Relaxed surfaces of BaAgP (P63/mmc)

Miller indices refer to the conventional cell with roughly a = 4.5 Å, c = 8.9 Å. A slab's termination, or an adsorbate's site, needn't be the most stable one. Unless it was free, the lattice is the bulk crystal's, which may come from another functional.

A (10-12) slab (10 Ag, 10 Ba and 10 P atoms), relaxed in r2SCAN:
30
Lattice="4.5018 0 0 0 11.8678 0 0 0 28.5361" pbc="T T F"
Ag 2.251 0.5 8.117
P 0 6.827 8.156
Ba 2.251 9.041 8.161
Ba 0 3.471 8.512
P 0 0.094 8.848
Ag 2.251 5.881 8.854
Ag 0 10.083 10.707
P 2.251 4.076 10.81
Ba 0 6.725 11.329
Ba 2.251 0.754 11.402
Ag 0 3.284 11.841
P 2.251 9.315 11.757
Ag 2.251 7.593 13.722
P 0 1.632 13.819
Ba 2.251 4.183 14.268
Ba 0 10.117 14.268
P 0 6.735 14.718
Ag 2.251 0.774 14.815
Ag 0 5.083 16.695
P 2.251 10.919 16.779
Ba 2.251 7.613 17.134
Ba 0 1.642 17.207
P 2.251 4.291 17.726
Ag 0 10.151 17.829
Ag 2.251 2.486 19.682
P 0 8.273 19.688
Ba 0 4.896 20.024
P 0 1.54 20.38
Ag 2.251 7.867 20.419
Ba 2.251 11.194 20.375

A (11-24) slab (14 Ag, 14 Ba and 14 P atoms), relaxed in r2SCAN:
42
Lattice="7.7973 0 0 0 12.6929 0 0 0 25.3195" pbc="T T F"
Ba 0.109 6.264 7.916
Ba 7.688 12.611 7.916
P 1.254 3.389 8.114
P 6.543 9.736 8.114
Ag 6.685 2.896 8.265
Ag 1.112 9.243 8.265
Ag 2.522 1.554 9.36
Ba 3.874 4.677 9.431
Ag 5.275 7.9 9.36
Ba 3.923 11.024 9.431
P 5.078 1.522 9.495
P 2.719 7.868 9.495
P 6.516 6.244 10.96
Ag 1.332 6.286 11.003
P 1.281 12.591 10.96
Ag 6.465 12.632 11.003
Ba 0.057 3.129 11.225
Ba 7.741 9.476 11.225
Ba 3.899 1.557 12.66
P 2.655 4.73 12.66
Ag 5.222 4.73 12.66
Ba 3.899 7.903 12.66
Ag 2.576 11.076 12.66
P 5.142 11.076 12.66
Ba 0.057 6.33 14.094
Ba 7.741 12.677 14.094
Ag 1.332 3.174 14.317
Ag 6.465 9.52 14.317
P 6.516 3.215 14.36
P 1.281 9.562 14.36
P 2.719 1.592 15.824
P 5.078 7.938 15.824
Ba 3.874 4.782 15.889
Ba 3.923 11.129 15.889
Ag 5.275 1.56 15.96
Ag 2.522 7.906 15.96
Ag 1.112 0.217 17.055
Ag 6.685 6.563 17.055
P 1.254 6.07 17.205
P 6.543 12.417 17.205
Ba 0.109 3.195 17.403
Ba 7.688 9.542 17.403

A (10-11) slab (16 Ag, 16 Ba and 16 P atoms), relaxed in r2SCAN:
48
Lattice="9.0035 0 0 2.2509 9.7594 0 0 0 30.0962" pbc="T T F"
Ba 9 4.19 8.228
Ag 2.262 1.318 8.536
Ag 6.681 1.359 8.52
P 4.476 0.749 9.288
P 8.977 1.233 9.344
Ba 4.546 7.98 9.585
Ba 9.004 8.126 9.766
P 2.172 5.687 10.047
P 6.842 5.679 10.058
Ag 4.502 5.077 11.011
Ag 9.01 5.102 11.35
Ba 2.31 2.604 11.521
Ba 6.698 2.602 11.536
Ag 0.025 0.012 11.69
Ag 6.734 9.684 11.742
P 4.486 9.211 12.883
P 9.018 9.237 12.904
Ba 2.296 6.643 13.24
Ba 6.711 6.622 13.258
P 9.004 4.027 13.646
P 4.502 4.061 13.57
Ag 2.271 3.544 14.794
Ag 6.733 3.553 14.816
Ba 9.001 0.995 15.038
Ba 4.504 0.977 15.058
Ag 4.482 8.188 15.302
Ag 9.023 8.179 15.28
P 2.25 7.671 16.526
P 6.752 7.705 16.45
Ba 9.045 5.11 16.839
Ba 4.457 5.089 16.856
P 2.267 2.521 17.213
P 6.738 2.494 17.193
Ag 4.477 1.96 18.407
Ag 9.023 2.048 18.354
Ba 4.443 9.128 18.575
Ba 9.058 9.13 18.56
Ag 6.746 6.63 18.746
Ag 2.251 6.654 19.085
P 4.581 6.045 20.049
P 8.915 6.053 20.038
Ba 6.752 3.606 20.33
Ba 2.207 3.752 20.511
P 4.528 0.74 20.752
P 9.029 1.224 20.808
Ag 6.825 0.614 21.576
Ag 2.239 0.654 21.56
Ba 6.756 7.541 21.869

A (10-13) slab (20 Ag, 20 Ba and 20 P atoms), relaxed in r2SCAN:
60
Lattice="9.0035 0 0 2.2509 14.7255 0 0 0 27.6436" pbc="T T F"
Ba 9.002 0.32 8.026
Ag 4.502 2.683 8.291
Ag 9.003 3.405 8.351
P 2.198 2.53 8.96
P 6.806 2.527 8.961
Ba 2.294 5.927 9.246
Ba 6.709 5.929 9.247
P 2.247 9.317 9.575
P 6.756 9.271 9.576
Ag 9.013 8.221 10.032
Ag 4.493 8.258 10.04
Ba 4.542 11.507 10.127
Ba 8.965 11.495 10.126
Ag 2.35 0.283 10.371
Ag 6.654 0.278 10.372
P 2.251 13.965 10.968
P 6.752 14.091 11.314
Ba 9.004 2.649 11.599
Ba 4.501 2.675 11.577
P 4.5 6.05 11.609
P 9.006 6.009 11.561
Ag 2.25 5.034 12.464
Ag 6.754 5.032 12.461
Ba 2.249 8.513 12.647
Ag 2.251 11.949 12.646
Ba 6.755 8.502 12.653
Ag 6.753 11.946 12.717
P 4.498 10.975 13.552
P 9.008 10.977 13.556
Ba 4.502 14.347 13.822
Ba 9.004 14.347 13.822
P 2.255 2.993 14.091
P 6.748 2.992 14.088
Ag 9.003 2.022 14.927
Ag 4.502 2.02 14.998
Ba 4.504 5.455 14.997
Ba 9.001 5.466 14.99
Ag 4.503 8.935 15.18
Ag 9.002 8.936 15.183
P 2.253 7.919 16.035
Ba 6.752 11.32 16.045
P 6.75 7.959 16.082
Ba 2.251 11.293 16.066
P 2.251 14.603 16.329
P 4.502 0.003 16.676
Ag 4.403 13.686 17.273
Ag 9.102 13.69 17.272
Ba 2.21 2.461 17.516
Ba 6.791 2.474 17.517
Ag 2.26 5.71 17.604
Ag 6.743 5.748 17.611
P 4.505 4.651 18.069
P 9 4.697 18.067
Ba 4.459 8.041 18.397
Ba 9.047 8.04 18.397
P 4.555 11.438 18.684
P 8.95 11.442 18.683
Ag 6.754 10.564 19.292
Ag 2.251 11.285 19.352
Ba 6.754 13.648 19.618
